Relaxed point defects in HfMg4O6 (C2)

Each is one defect in a periodic cell, named by the atoms that it adds and removes. Nearby atoms may have rearranged, and its site needn't be the most stable one. Unless it was free, the lattice is the bulk crystal's, which may come from another functional.

Mg in place of one O atom (Hf8Mg33O47, charge -2, atomic moments summing to 1.4 μB), loosely relaxed in r2SCAN:
88
Lattice="-3.5335 0 9.8417 10.5152 0 -0.0303 3.4909 9.0385 4.9057" pbc="T T T"
O 3.669 1.614 1.175
O 6.023 0.038 1.293
O 8.756 1.679 1.299
Mg 7.046 1.464 2.435
Mg 4.355 3.108 2.444
Mg 9.655 3.101 2.399
Mg 6.996 4.474 2.44
Mg 1.612 1.43 2.542
Mg 1.721 4.461 2.452
O 5.316 4.523 3.499
O 8.017 0.018 3.591
O 5.141 1.635 3.645
O 10.621 4.545 3.584
O 7.765 6.145 3.632
O 2.791 0.021 3.672
O 2.545 2.871 3.662
O 7.772 2.911 3.662
O 2.497 6.153 3.663
O -0.129 1.722 3.754
Hf 3.506 1.53 4.92
Hf 8.74 1.567 4.897
Mg 0.853 3.012 4.942
Mg 6.126 3.049 4.921
Hf 6.094 5.984 4.908
Hf 11.351 6.036 4.882
Mg 3.457 7.527 4.904
Mg 8.756 7.479 4.904
Mg 6.087 9.029 4.909
O 9.69 6.126 6.143
O 7.132 7.504 6.145
O -1.028 0.024 6.182
O 4.197 0.014 6.218
O 1.832 1.622 6.188
O 7.092 1.635 6.163
O 4.437 2.887 6.173
O 9.687 2.91 6.169
O 1.591 4.516 6.21
O 4.444 6.088 6.163
O 12.216 7.319 6.176
O 6.906 4.524 6.304
Mg -0.007 1.479 7.337
Mg 2.618 5.94 7.347
Mg 7.852 5.971 7.329
Mg 10.486 7.609 7.344
Mg 5.15 7.687 7.338
Mg 13.087 8.985 7.255
Mg 5.271 1.453 7.393
Mg 2.632 3.108 7.361
Mg 5.277 4.446 7.399
Mg -0.036 4.465 7.38
Mg 7.899 9.004 7.395
Mg 7.811 3.064 7.472
O 3.402 1.609 8.545
O 3.63 4.52 8.522
O 8.881 4.523 8.535
O 0.873 0.016 8.595
O -1.72 1.564 8.551
O 0.838 2.895 8.563
O 6.058 2.876 8.555
O 0.727 6.129 8.583
O 5.988 6.2 8.554
O 3.367 7.352 8.58
O 8.67 7.395 8.551
Hf 1.824 1.602 9.838
Mg 4.492 2.973 9.815
Hf 4.344 6.036 9.803
Hf 9.596 6.038 9.806
Mg 1.715 7.516 9.803
Mg 6.963 7.526 9.815
Mg -0.956 2.993 9.866
Hf 7.034 1.291 9.975
O 2.689 6.128 11.043
O 10.547 7.387 11.032
O 2.686 2.918 11.081
O 7.915 2.929 11.123
O -0.196 4.53 11.134
O 5.095 4.56 11.13
O 7.937 6.173 11.065
O 5.263 7.411 11.091
Mg 3.45 7.583 12.221
Mg 11.322 9 12.203
Mg 0.86 5.968 12.269
Mg 6.069 5.962 12.284
Mg 8.716 7.64 12.259
Mg 6.067 8.991 12.285
O 9.689 9.035 13.313
O 1.698 7.463 13.356
O 6.865 7.408 13.479

Mg in place of one O atom (Hf8Mg33O47, charge +3, atomic moments summing to 0.4 μB), loosely relaxed in r2SCAN:
88
Lattice="-3.5335 0 9.8417 10.5152 0 -0.0303 3.4909 9.0385 4.9057" pbc="T T T"
O 8.893 1.641 1.228
O 0.77 0.049 1.315
O 5.998 0.042 1.293
O 3.608 1.669 1.254
Mg 7.005 4.459 2.426
Mg 4.389 0.003 2.454
Mg 1.761 1.459 2.472
Mg 7.007 1.455 2.45
Mg 4.418 3.116 2.45
Mg 9.629 3.094 2.487
Mg 1.859 4.425 2.613
O 2.769 0.031 3.61
O 8.043 0.027 3.599
O 7.833 2.903 3.625
O 5.395 4.557 3.6
O 10.655 4.565 3.576
O 2.497 6.167 3.62
O -0.092 1.646 3.671
O 5.156 1.645 3.66
O 2.562 2.878 3.662
O 7.77 6.173 3.653
Hf 3.513 1.56 4.929
Hf 8.753 1.55 4.891
Mg 0.87 2.978 4.947
Mg 6.137 3.004 4.89
Hf 6.133 6.056 4.904
Hf 11.379 6.061 4.902
Mg 3.506 7.479 4.921
Mg 8.744 7.568 4.92
O 12.34 7.409 6.137
O -1.025 0.032 6.225
O 4.244 0.001 6.218
O 1.856 1.64 6.178
O 7.1 1.642 6.154
O 4.451 2.897 6.18
O 9.682 2.899 6.166
O 1.596 4.551 6.215
O 6.866 4.556 6.202
O 4.488 6.163 6.19
O 9.735 6.17 6.169
O 7.063 7.414 6.183
Mg 7.89 3.092 7.296
Mg 5.191 4.487 7.288
Mg 2.642 5.968 7.344
Mg 7.934 6 7.299
Mg 10.546 7.685 7.302
Mg -0.005 1.45 7.377
Mg 5.25 1.488 7.368
Mg 2.6 3.125 7.383
Mg -0.036 4.445 7.355
Mg 5.284 7.648 7.351
Mg 2.636 9.018 7.38
O 1.002 0.041 8.54
O 6.255 0.064 8.521
O 3.639 4.571 8.535
O -1.888 1.652 8.6
O 3.394 1.654 8.575
O 0.775 2.911 8.577
O 6.113 3.001 8.634
O 8.777 4.561 8.596
O 0.794 6.172 8.568
O 3.461 7.423 8.555
O 8.685 7.39 8.604
O 6.12 6.036 8.683
Hf 7.001 1.445 9.833
Hf 1.734 1.553 9.829
Mg -0.867 2.982 9.847
Mg 4.325 2.968 9.825
Mg 6.958 4.484 9.767
Hf 4.299 6.108 9.829
Hf 9.781 6.122 9.767
Mg 1.778 7.597 9.838
Mg 6.96 7.638 9.775
O 7.865 3.036 11
O 2.685 2.908 11.091
O 5.22 4.547 11.069
O -0.199 4.59 11.139
O 2.717 6.171 11.088
O 5.343 7.374 11.087
O 10.525 7.425 11.087
Mg 0.84 5.98 12.319
Mg 3.443 7.668 12.328
Mg 0.857 9.027 12.292
Mg 6.101 9.012 12.273
Mg 8.735 7.724 12.354
Mg 5.932 5.975 12.452
O 1.638 7.413 13.5
O 6.919 7.402 13.457

Mg in place of one O atom (Hf8Mg33O47, charge +1, atomic moments summing to 0.7 μB), loosely relaxed in r2SCAN:
88
Lattice="-3.5335 0 9.8417 10.5152 0 -0.0303 3.4909 9.0385 4.9057" pbc="T T T"
O 3.567 1.543 1.168
O 5.973 0.036 1.292
O 8.755 1.689 1.279
Mg 7.009 1.452 2.444
Mg 9.604 3.118 2.441
Mg 6.982 4.469 2.445
Mg 4.319 3.099 2.461
Mg 1.715 4.47 2.458
Mg 1.654 1.442 2.557
O 2.755 0.013 3.649
O 7.993 0.021 3.602
O 5.107 1.635 3.649
O 10.62 4.541 3.591
O 5.347 4.551 3.602
O -0.134 1.651 3.692
O 2.537 2.876 3.664
O 7.768 2.891 3.664
O 7.739 6.144 3.655
O 2.493 6.152 3.667
Hf 3.467 1.528 4.938
Hf 8.736 1.54 4.895
Mg 6.102 2.94 4.919
Mg 0.84 3.007 4.928
Hf 6.1 5.957 4.91
Hf 11.344 6.04 4.893
Mg 3.42 7.483 4.917
Mg 8.757 7.491 4.904
O 6.996 7.504 6.08
O -1.046 0.015 6.21
O 4.196 0.018 6.229
O 1.813 1.625 6.192
O 7.084 1.623 6.172
O 4.42 2.877 6.175
O 9.667 2.892 6.157
O 1.57 4.534 6.218
O 6.848 4.55 6.217
O 4.457 6.152 6.157
O 9.683 6.152 6.153
O 12.268 7.368 6.159
Mg 0.003 1.472 7.322
Mg 10.482 7.627 7.348
Mg 13.069 8.995 7.298
Mg 5.223 1.437 7.387
Mg 2.602 3.123 7.364
Mg 7.849 3.068 7.412
Mg 5.24 4.448 7.394
Mg -0.045 4.473 7.388
Mg 2.577 5.948 7.382
Mg 7.848 5.966 7.36
Mg 5.185 7.614 7.424
Mg 7.899 9.01 7.433
O 6.236 0.003 8.506
O 3.611 4.53 8.533
O 8.857 4.527 8.525
O 8.646 7.395 8.546
O 0.864 0.017 8.603
O -1.765 1.54 8.588
O 3.368 1.62 8.566
O 0.797 2.886 8.579
O 6.047 2.87 8.552
O 0.719 6.147 8.588
O 5.991 6.152 8.57
O 3.388 7.386 8.567
Mg -0.918 0.052 9.823
Hf 1.798 1.602 9.841
Mg -0.94 3.02 9.842
Mg 4.402 3.01 9.824
Hf 4.33 6.044 9.827
Hf 9.591 6.054 9.815
Mg 1.706 7.514 9.819
Mg 6.958 7.507 9.834
Hf 6.943 1.445 9.905
O 2.624 2.911 11.111
O 7.89 2.853 11.101
O -0.2 4.523 11.144
O 5.064 4.555 11.13
O 2.671 6.145 11.086
O 7.937 6.153 11.073
O 5.257 7.406 11.1
O 10.538 7.393 11.078
Mg 3.466 7.601 12.232
Mg 11.299 9.012 12.197
Mg 0.824 5.971 12.29
Mg 6.081 5.956 12.275
Mg 8.696 7.627 12.277
Mg 6.063 8.981 12.294
O 6.863 7.402 13.48
O 1.702 7.493 13.548

Mg in place of one O atom (Hf8Mg33O47, charge -1, atomic moments summing to 2 μB), loosely relaxed in r2SCAN:
88
Lattice="-3.5335 0 9.8417 10.5152 0 -0.0303 3.4909 9.0385 4.9057" pbc="T T T"
O 3.611 1.571 1.169
O 6.014 0.038 1.293
O 8.79 1.65 1.281
Mg 7.043 1.454 2.436
Mg 9.656 3.107 2.405
Mg 1.724 4.475 2.448
Mg 6.991 4.469 2.44
Mg 1.635 1.456 2.549
Mg 4.342 3.106 2.45
O 5.316 4.519 3.495
O 8.028 0.02 3.588
O 5.135 1.631 3.644
O 7.783 2.902 3.65
O 10.626 4.55 3.59
O 7.759 6.142 3.638
O 2.783 0.019 3.664
O -0.12 1.698 3.73
O 2.547 2.878 3.664
O 2.498 6.153 3.656
Hf 3.499 1.53 4.923
Hf 8.742 1.562 4.898
Mg 0.854 3.015 4.938
Mg 6.124 3.04 4.915
Hf 6.095 5.96 4.906
Hf 11.357 6.049 4.881
Mg 3.456 7.513 4.871
Mg 8.749 7.481 4.907
Mg 6.091 9.013 4.904
O 9.699 6.146 6.143
O 7.078 7.538 6.145
O -1.03 0.026 6.191
O 4.192 0.014 6.214
O 1.829 1.627 6.188
O 7.098 1.632 6.16
O 4.435 2.884 6.173
O 9.685 2.9 6.172
O 1.589 4.53 6.211
O 4.454 6.116 6.159
O 12.265 7.357 6.156
O 6.911 4.519 6.31
Mg -0.002 1.473 7.335
Mg 2.625 5.949 7.343
Mg 7.853 5.972 7.333
Mg 10.501 7.62 7.342
Mg 2.609 8.984 7.321
Mg 5.26 1.445 7.379
Mg 2.623 3.113 7.363
Mg 5.277 4.44 7.401
Mg -0.032 4.472 7.381
Mg 5.2 7.645 7.375
Mg 7.907 9.004 7.413
Mg 7.823 3.071 7.456
O 3.629 4.524 8.522
O 8.886 4.523 8.531
O 8.67 7.396 8.547
O 0.867 0.012 8.595
O -1.747 1.541 8.605
O 3.382 1.608 8.554
O 0.82 2.889 8.573
O 6.054 2.859 8.56
O 0.738 6.14 8.575
O 5.999 6.181 8.566
O 3.396 7.378 8.56
Hf 1.81 1.593 9.839
Mg 4.464 2.978 9.814
Hf 4.345 6.038 9.809
Hf 9.603 6.043 9.803
Mg 1.721 7.518 9.801
Mg 6.968 7.521 9.822
Hf 7.001 1.334 9.941
Mg -0.949 3.015 9.862
O 2.689 6.14 11.043
O 10.554 7.388 11.034
O 2.671 2.901 11.085
O 7.922 2.927 11.115
O -0.19 4.528 11.13
O 5.085 4.55 11.126
O 7.943 6.17 11.061
O 5.262 7.406 11.094
Mg 3.449 7.585 12.229
Mg 11.308 8.994 12.189
Mg 0.86 5.971 12.274
Mg 6.067 5.96 12.288
Mg 8.708 7.637 12.253
Mg 6.064 8.985 12.283
O 9.68 9.035 13.309
O 1.689 7.494 13.404
O 6.864 7.409 13.478

Mg in place of one O atom (Hf8Mg33O47, charge -3, atomic moments summing to 0.7 μB), loosely relaxed in r2SCAN:
88
Lattice="-3.5335 0 9.8417 10.5152 0 -0.0303 3.4909 9.0385 4.9057" pbc="T T T"
O 3.7 1.647 1.181
O 6.027 0.038 1.297
O 8.767 1.67 1.3
Mg 7.055 1.463 2.432
Mg 9.675 3.1 2.389
Mg 7.006 4.48 2.448
Mg 4.363 3.109 2.452
Mg 1.726 4.467 2.464
Mg 1.589 1.451 2.558
O 5.318 4.524 3.499
O 8.023 0.021 3.592
O 10.616 4.552 3.591
O 7.77 6.14 3.629
O 2.814 0.022 3.699
O 5.148 1.64 3.653
O 2.55 2.876 3.676
O 7.765 2.913 3.662
O 2.485 6.149 3.66
O -0.137 1.77 3.791
Hf 3.511 1.526 4.925
Hf 8.737 1.575 4.903
Mg 6.128 3.064 4.924
Hf 6.06 6.016 4.911
Hf 11.341 6.041 4.885
Mg 3.453 7.533 4.887
Mg 8.749 7.473 4.898
Mg 6.058 9.004 4.929
Mg 0.854 3.022 4.962
O 9.678 6.121 6.144
O 7.151 7.5 6.14
O -1.022 0.029 6.175
O 4.197 0.012 6.222
O 1.832 1.623 6.197
O 7.09 1.645 6.166
O 4.442 2.884 6.179
O 9.682 2.915 6.196
O 1.586 4.509 6.216
O 4.423 6.003 6.18
O 12.186 7.301 6.194
O 6.908 4.529 6.293
Mg 2.623 5.929 7.338
Mg 7.843 5.974 7.322
Mg 10.48 7.607 7.347
Mg 5.105 7.732 7.288
Mg 13.101 8.972 7.251
Mg -0.013 1.478 7.352
Mg 5.28 1.457 7.396
Mg 2.639 3.104 7.366
Mg 5.274 4.445 7.385
Mg -0.041 4.463 7.389
Mg 7.888 9.012 7.387
Mg 7.805 3.063 7.481
O 3.41 1.611 8.544
O 3.633 4.508 8.526
O 8.873 4.523 8.536
O 5.99 6.213 8.539
O 8.67 7.397 8.547
O 0.879 0.018 8.593
O -1.725 1.569 8.568
O 0.842 2.9 8.566
O 6.059 2.888 8.552
O 0.718 6.122 8.586
O 3.356 7.337 8.58
Hf 1.83 1.601 9.839
Mg 4.506 2.965 9.815
Hf 4.356 6.028 9.788
Hf 9.583 6.036 9.805
Mg 1.715 7.515 9.797
Mg 6.959 7.533 9.81
Mg -0.971 2.99 9.891
Hf 7.05 1.246 9.999
O 2.697 6.11 11.013
O 10.544 7.385 11.015
O 2.705 2.92 11.082
O 7.919 2.986 11.137
O -0.188 4.536 11.139
O 5.102 4.556 11.132
O 7.929 6.181 11.065
O 5.264 7.41 11.09
Mg 0.877 5.956 12.233
Mg 3.461 7.571 12.204
Mg 11.329 8.988 12.21
Mg 6.064 5.961 12.286
Mg 8.712 7.642 12.253
Mg 6.072 8.996 12.288
O 1.734 7.419 13.259
O 9.673 9.029 13.271
O 6.857 7.411 13.48

Hf in place of one O atom (Hf9Mg32O47, charge +2, atomic moments summing to 1.5 μB), loosely relaxed in r2SCAN:
88
Lattice="-3.5335 0 9.8417 10.5152 0 -0.0303 3.4909 9.0385 4.9057" pbc="T T T"
Hf 2.429 0.051 0.101
O 3.544 1.568 1.183
O 5.962 0.03 1.296
O 8.845 1.601 1.26
Mg 7.017 1.429 2.446
Mg 9.618 3.121 2.444
Mg 6.984 4.453 2.44
Mg 12.226 4.492 2.428
Mg 4.315 3.102 2.475
Mg 1.638 1.48 2.578
O 8.01 0.013 3.597
O 5.109 1.631 3.649
O 7.781 2.874 3.644
O 5.346 4.536 3.593
O 10.619 4.545 3.604
O 2.771 0.011 3.676
O -0.12 1.64 3.678
O 2.535 2.888 3.671
O 7.731 6.135 3.664
O 2.489 6.153 3.658
Hf 3.456 1.53 4.947
Hf 8.751 1.533 4.885
Mg 6.104 2.903 4.908
Mg 0.842 3.026 4.933
Hf 6.096 5.89 4.912
Hf 11.344 6.041 4.894
Mg 3.398 7.469 4.891
Mg 8.759 7.475 4.907
O 6.983 7.494 6.087
O -1.054 0.014 6.219
O 4.189 0.021 6.229
O 1.807 1.631 6.2
O 7.097 1.628 6.157
O 4.428 2.878 6.174
O 9.669 2.889 6.156
O 1.574 4.542 6.222
O 6.864 4.542 6.219
O 4.468 6.117 6.155
O 9.689 6.156 6.157
O 12.298 7.389 6.154
Mg 0.024 1.474 7.302
Mg 10.5 7.621 7.346
Mg 5.208 1.439 7.375
Mg 2.601 3.128 7.368
Mg 7.869 3.095 7.365
Mg 5.236 4.447 7.389
Mg -0.036 4.486 7.391
Mg 2.589 5.944 7.376
Mg 7.848 5.961 7.384
Mg 2.602 8.955 7.37
Mg 5.184 7.589 7.476
Mg 7.943 9.007 7.506
O 6.199 0.031 8.465
O 6.061 2.888 8.526
O 3.614 4.521 8.537
O 8.861 4.531 8.52
O 0.858 0.017 8.597
O -1.779 1.564 8.602
O 3.371 1.625 8.575
O 0.788 2.879 8.591
O 0.726 6.146 8.587
O 5.999 6.136 8.585
O 3.401 7.378 8.571
O 8.65 7.397 8.55
Hf 1.799 1.587 9.831
Mg 4.383 3.006 9.822
Hf 4.333 6.021 9.839
Hf 9.59 6.07 9.814
Mg 1.716 7.498 9.817
Hf 6.914 1.533 9.851
Mg -0.935 3.097 9.853
Mg 6.954 7.508 9.854
O 2.646 2.882 11.108
O 7.871 2.924 11.087
O -0.192 4.53 11.147
O 5.066 4.523 11.13
O 2.672 6.131 11.089
O 7.94 6.16 11.074
O 5.252 7.391 11.108
O 10.543 7.392 11.069
Mg 11.231 9.005 12.118
Mg 3.469 7.59 12.228
Mg 6.078 5.949 12.285
Mg 0.822 5.96 12.273
Mg 8.674 7.634 12.283
Mg 6.065 8.97 12.291
O 6.857 7.404 13.486
O 1.698 7.48 13.542

Hf in place of one O atom (Hf9Mg32O47, charge +4), loosely relaxed in r2SCAN:
88
Lattice="-3.5335 0 9.8417 10.5152 0 -0.0303 3.4909 9.0385 4.9057" pbc="T T T"
O 3.508 1.476 1.131
O 5.954 0.04 1.281
O 8.824 1.616 1.256
Mg 6.988 4.47 2.445
Mg 12.236 4.49 2.433
Mg 6.984 1.431 2.48
Mg 4.306 3.119 2.493
Mg 9.588 3.133 2.482
Mg 1.607 1.475 2.621
O 2.744 0.014 3.627
O 7.982 0.016 3.619
O 5.106 1.633 3.632
O 5.343 4.549 3.596
O 10.626 4.539 3.6
O -0.137 1.626 3.672
O 2.539 2.882 3.657
O 7.775 2.877 3.657
O 2.503 6.148 3.661
O 7.714 6.165 3.673
Hf 3.458 1.524 4.935
Hf 8.737 1.526 4.894
Mg 6.101 2.894 4.912
Mg 0.842 3.033 4.926
Hf 6.1 5.864 4.91
Hf 11.356 6.034 4.896
Mg 3.385 7.444 4.906
Mg 8.81 7.451 4.905
O 4.484 6.171 6.149
O 6.958 7.56 6.06
O -1.05 0.019 6.242
O 4.205 0.017 6.217
O 1.822 1.621 6.191
O 7.091 1.63 6.193
O 4.427 2.881 6.163
O 9.661 2.88 6.169
O 1.573 4.541 6.222
O 6.86 4.553 6.224
O 9.691 6.155 6.159
O 12.309 7.403 6.16
Mg 0.084 1.479 7.234
Mg 5.212 1.433 7.343
Mg 2.619 3.138 7.335
Mg 7.889 3.119 7.333
Mg -0.032 4.483 7.396
Mg 5.217 4.477 7.375
Mg 2.546 5.949 7.412
Mg 7.858 5.947 7.396
Mg 10.49 7.62 7.352
Mg 2.556 8.949 7.399
Mg 5.182 7.574 7.494
Mg 7.955 9.001 7.513
O 6.235 0.04 8.53
O 6.042 2.903 8.535
O 3.606 4.531 8.534
O 8.86 4.51 8.524
O 8.645 7.389 8.546
O 0.824 0.015 8.61
O 3.385 1.627 8.565
O 0.778 2.846 8.593
O 0.725 6.143 8.59
O 6.001 6.13 8.578
O 3.402 7.399 8.565
O -1.816 1.475 8.72
Hf -0.908 0.022 9.828
Hf 1.864 1.625 9.833
Hf 6.809 1.613 9.828
Mg -0.929 3.091 9.849
Mg 4.337 3.075 9.828
Hf 4.337 6.036 9.83
Hf 9.588 6.065 9.817
Mg 1.703 7.496 9.825
Mg 6.963 7.496 9.845
O 7.883 2.831 11.071
O 2.636 2.903 11.119
O -0.194 4.507 11.142
O 5.065 4.529 11.126
O 2.671 6.135 11.09
O 7.941 6.143 11.075
O 5.26 7.399 11.102
O 10.54 7.387 11.088
Mg 11.227 8.998 12.124
Mg 3.496 7.578 12.175
Mg 0.819 5.945 12.261
Mg 6.11 5.948 12.261
Mg 8.684 7.619 12.285
Mg 6.091 8.954 12.281
O 6.868 7.404 13.479
O 1.711 7.555 13.604

Hf in place of one O atom (Hf9Mg32O47, charge +6), loosely relaxed in r2SCAN:
88
Lattice="-3.5335 0 9.8417 10.5152 0 -0.0303 3.4909 9.0385 4.9057" pbc="T T T"
O 3.48 1.41 1.148
O 5.941 0.004 1.293
O 8.826 1.567 1.255
Mg 6.989 1.393 2.475
Mg 4.303 3.094 2.503
Mg 9.59 3.105 2.483
Mg 1.73 4.444 2.472
Mg 1.622 1.485 2.626
O 2.758 0.032 3.643
O 5.112 1.626 3.641
O 7.781 2.862 3.639
O 5.392 4.533 3.598
O 10.637 4.505 3.601
O 7.868 6.13 3.595
O -0.128 1.578 3.657
O 2.546 2.875 3.675
O 2.526 6.12 3.679
Hf 6.394 5.821 4.747
Mg 3.268 7.582 4.784
Hf 8.739 1.503 4.868
Mg 6.096 2.877 4.907
Mg 0.838 2.99 4.933
Hf 11.369 5.971 4.899
Mg 8.921 7.5 4.914
Hf 6.095 9.006 4.912
Hf 3.469 1.533 4.957
O 6.869 7.444 6.076
O 4.358 8.937 6.147
O 4.22 0.002 6.207
O 1.818 1.585 6.199
O 7.091 1.622 6.175
O 9.653 2.85 6.163
O 4.433 2.883 6.19
O 6.811 4.543 6.221
O 9.696 6.138 6.152
O 12.402 7.312 6.166
O 1.559 4.503 6.255
Mg 0.067 1.446 7.238
Mg 5.213 1.393 7.342
Mg 2.603 3.098 7.343
Mg 7.91 3.073 7.32
Mg 10.421 4.437 7.335
Mg 7.811 5.932 7.42
Mg 10.449 7.591 7.389
Mg 2.56 8.907 7.383
Mg 5.301 4.302 7.484
Mg 2.343 5.877 7.58
Mg 5.202 7.709 7.643
Mg 7.978 9.006 7.557
O 6.237 0.035 8.508
O 3.606 4.502 8.493
O 8.83 4.475 8.521
O 5.947 6.097 8.463
O 3.41 7.337 8.515
O 11.478 9.015 8.518
O 3.367 1.585 8.573
O 0.752 2.806 8.598
O 6.048 2.847 8.559
O 0.688 6.124 8.616
O 8.623 7.359 8.559
O -1.82 1.406 8.72
Hf 1.831 1.592 9.827
Hf 6.827 1.602 9.846
Mg 4.328 2.986 9.829
Mg -0.925 3.063 9.848
Hf 4.344 5.981 9.82
Hf 9.575 6.015 9.839
Mg 1.677 7.481 9.854
Mg 6.987 7.498 9.86
O 7.902 2.804 11.076
O 2.626 2.858 11.107
O 5.072 4.479 11.083
O 2.695 6.109 11.086
O 7.927 6.105 11.077
O 5.288 7.364 11.055
O 10.528 7.352 11.11
O -0.19 4.474 11.152
O 2.429 9.02 11.152
Mg 3.552 7.592 12.087
Mg 11.192 9.005 12.069
Mg 3.428 4.372 12.177
Mg 6.16 5.915 12.226
Mg 0.795 5.921 12.313
Mg 8.673 7.588 12.264
Mg 6.113 8.943 12.274
O 6.914 7.384 13.469
O 4.288 8.977 13.539
O 1.676 7.385 13.738

Hf in place of one O atom (Hf9Mg32O47, charge -2), loosely relaxed in r2SCAN:
88
Lattice="-3.5335 0 9.8417 10.5152 0 -0.0303 3.4909 9.0385 4.9057" pbc="T T T"
O 5.99 0.016 1.317
O 3.584 1.647 1.277
O 8.843 1.574 1.294
Mg 7.038 1.443 2.422
Mg 9.652 3.102 2.399
Mg 12.226 4.489 2.427
Mg 1.693 1.478 2.499
Mg 4.369 3.118 2.464
Mg 6.984 4.483 2.49
O 5.315 4.546 3.543
O 8.027 0.011 3.588
O 7.782 2.899 3.634
O 10.62 4.556 3.612
O 2.802 0.008 3.738
O 5.131 1.643 3.675
O -0.127 1.675 3.705
O 2.525 2.889 3.681
O 2.484 6.16 3.657
O 7.755 6.155 3.653
Hf 3.48 1.539 4.935
Hf 8.723 1.56 4.886
Mg 0.845 3.008 4.929
Mg 6.103 3.094 4.914
Hf 11.363 6.052 4.899
Mg 3.455 7.526 4.87
Mg 8.721 7.459 4.939
Hf 6.027 6.152 4.953
Hf 5.907 8.957 5.006
O 7.077 1.647 6.12
O 9.68 2.905 6.137
O -1.05 0.028 6.169
O 4.174 0.02 6.238
O 1.806 1.639 6.195
O 4.412 2.878 6.189
O 1.57 4.526 6.226
O 4.381 5.939 6.227
O 9.719 6.142 6.163
O 12.291 7.374 6.163
O 6.878 4.548 6.269
O 7.14 7.463 6.304
Mg -0.03 1.472 7.324
Mg 2.633 5.924 7.347
Mg 5.216 1.458 7.383
Mg 2.59 3.101 7.401
Mg 7.793 3.095 7.4
Mg 5.231 4.434 7.368
Mg -0.051 4.47 7.382
Mg 7.826 5.943 7.386
Mg 5.184 7.595 7.409
Mg 10.508 7.617 7.354
Mg 2.654 8.984 7.359
Mg 7.912 8.98 7.479
O 6.13 0.032 8.39
O 0.881 0.012 8.521
O -1.809 1.599 8.501
O 6.036 2.896 8.515
O 8.863 4.528 8.526
O 3.344 1.606 8.584
O 0.766 2.888 8.584
O 3.605 4.494 8.563
O 0.732 6.133 8.585
O 5.994 6.153 8.608
O 3.395 7.357 8.576
O 8.677 7.395 8.59
Mg 4.416 2.918 9.825
Hf 4.338 5.992 9.829
Hf 9.594 6.048 9.816
Mg 1.721 7.509 9.806
Hf 7.031 1.409 9.875
Hf 1.7 1.532 9.851
Mg -0.979 3.019 9.865
Mg 6.949 7.516 9.862
O 2.677 6.122 11.045
O 10.532 7.397 11.019
O 2.66 2.868 11.093
O 7.87 2.995 11.105
O -0.196 4.534 11.141
O 7.94 6.169 11.082
O 5.254 7.38 11.105
O 5.068 4.524 11.151
Mg 3.442 7.586 12.231
Mg 11.265 9.004 12.173
Mg 0.849 5.957 12.259
Mg 6.033 5.957 12.329
Mg 8.686 7.646 12.268
Mg 6.06 8.996 12.308
O 1.63 7.471 13.271
O 6.852 7.403 13.502

Hf in place of one O atom (Hf9Mg32O47, charge -4, atomic moments summing to 1.3 μB), loosely relaxed in r2SCAN:
88
Lattice="-3.5335 0 9.8417 10.5152 0 -0.0303 3.4909 9.0385 4.9057" pbc="T T T"
O 8.754 1.654 1.299
O 6.035 0.009 1.355
O 3.551 1.725 1.356
Mg 7.012 1.469 2.413
Mg 4.405 3.132 2.449
Mg 9.653 3.102 2.375
Mg 1.687 1.463 2.464
Mg 1.721 4.474 2.465
Mg 6.974 4.475 2.477
O 8.03 0.016 3.588
O 5.316 4.558 3.558
O 10.622 4.558 3.603
O 7.782 6.127 3.624
O -0.143 1.72 3.732
O 5.142 1.65 3.687
O 2.515 2.897 3.691
O 7.759 2.915 3.656
O 2.5 6.165 3.67
O 2.811 0.001 3.752
Hf 3.488 1.548 4.922
Hf 8.711 1.576 4.884
Mg 0.842 3.013 4.931
Mg 6.1 3.103 4.93
Hf 11.357 6.052 4.902
Mg 3.489 7.549 4.914
Mg 8.711 7.48 4.929
Hf 6.067 6.169 4.952
Hf 6.05 8.971 4.982
O -1.061 0.032 6.149
O 7.065 1.648 6.142
O 9.673 2.916 6.146
O 4.19 0.011 6.228
O 1.808 1.65 6.167
O 4.415 2.878 6.193
O 1.57 4.515 6.227
O 4.376 5.945 6.236
O 9.722 6.117 6.166
O 12.258 7.344 6.184
O 6.874 4.522 6.29
O 7.195 7.377 6.306
Mg -0.032 1.468 7.314
Mg 2.631 5.919 7.347
Mg 2.624 9.029 7.308
Mg 5.201 1.454 7.414
Mg 2.573 3.074 7.423
Mg 7.763 3.072 7.444
Mg -0.052 4.45 7.386
Mg 5.219 4.427 7.372
Mg 7.842 5.91 7.39
Mg 5.17 7.629 7.377
Mg 10.497 7.619 7.356
Mg 7.879 8.98 7.424
O 6.15 0.01 8.382
O -1.803 1.605 8.494
O 3.348 1.571 8.545
O 6.001 2.893 8.548
O 8.862 4.525 8.539
O 0.755 2.895 8.563
O 3.585 4.492 8.559
O 0.731 6.132 8.591
O 5.993 6.151 8.594
O 3.387 7.346 8.582
O 8.678 7.384 8.595
Hf 1.618 1.464 9.847
Mg 4.338 2.893 9.824
Hf 4.347 5.989 9.822
Hf 9.604 6.045 9.823
Mg 1.727 7.522 9.804
Mg 6.961 7.517 9.846
Hf 7.028 1.347 9.924
Mg -0.981 2.995 9.873
O 2.683 6.129 11.037
O 10.539 7.399 11.023
O 2.619 2.896 11.124
O 7.881 3.016 11.109
O 7.945 6.172 11.087
O 5.28 7.368 11.074
O 5.071 4.54 11.153
O -0.186 4.562 11.157
Mg 3.462 7.582 12.217
Mg 11.293 9.019 12.198
Mg 0.85 5.971 12.283
Mg 6.033 5.959 12.328
Mg 8.699 7.645 12.271
Mg 6.079 9.016 12.29
O 1.67 7.47 13.264
O 4.391 9.026 13.268
O 6.864 7.403 13.5
